Relaxed structures: Fr3CuAg2Bi2

The Cu and Ag atoms of Fr3CuAg2Bi2 were arranged in different patterns on the sites that they share. All patterns used one cell of 16 atoms with 6 of these sites, and the atoms and the lattice relaxed.

Fr3CuAg2Bi2 (C2/m), C2/m order with 67% unlike pairs, relaxed in PBEsol:
{"group": "C2/m", "cell": {"a": 11.639, "b": 6.691, "c": 8.733, "beta": 118.18}, "sites": [["Ag", "4f", 0.25, 0.25, 0.5], ["Bi", "4i", 0.238, 0, 0.7439], ["Cu", "2c", 0, 0, 0.5], ["Fr", "2a", 0, 0, 0], ["Fr", "4i", 0.0777, 0.5, 0.7541]]}

Fr3CuAg2Bi2 (P-1), P-1 order with 67% unlike pairs, relaxed in PBEsol:
{"group": "P-1", "cell": {"a": 6.668, "b": 6.727, "c": 8.549, "alpha": 68.79, "beta": 67.07, "gamma": 60.29}, "sites": [["Ag", "1b", 0, 0, 0.5], ["Ag", "1f", 0.5, 0, 0.5], ["Bi", "2i", 0.2382, 0.2672, 0.2562], ["Cu", "1g", 0, 0.5, 0.5], ["Fr", "1a", 0, 0, 0], ["Fr", "2i", 0.4228, 0.4003, 0.7542]]}

Fr3CuAg2Bi2 (C2/m), C2/m order with 33% unlike pairs, relaxed in PBEsol:
{"group": "C2/m", "cell": {"a": 11.543, "b": 6.744, "c": 15.977, "beta": 105.33}, "sites": [["Ag", "2a", 0, 0, 0], ["Ag", "2d", 0, 0.5, 0.5], ["Ag", "4f", 0.25, 0.25, 0.5], ["Bi", "4i", 0.1208, 0.5, 0.372], ["Bi", "4i", 0.1407, 0, 0.884], ["Cu", "4e", 0.25, 0.25, 0], ["Fr", "4i", 0.029, 0.5, 0.1242], ["Fr", "4i", 0.0453, 0, 0.6302], ["Fr", "4i", 0.241, 0, 0.243]]}
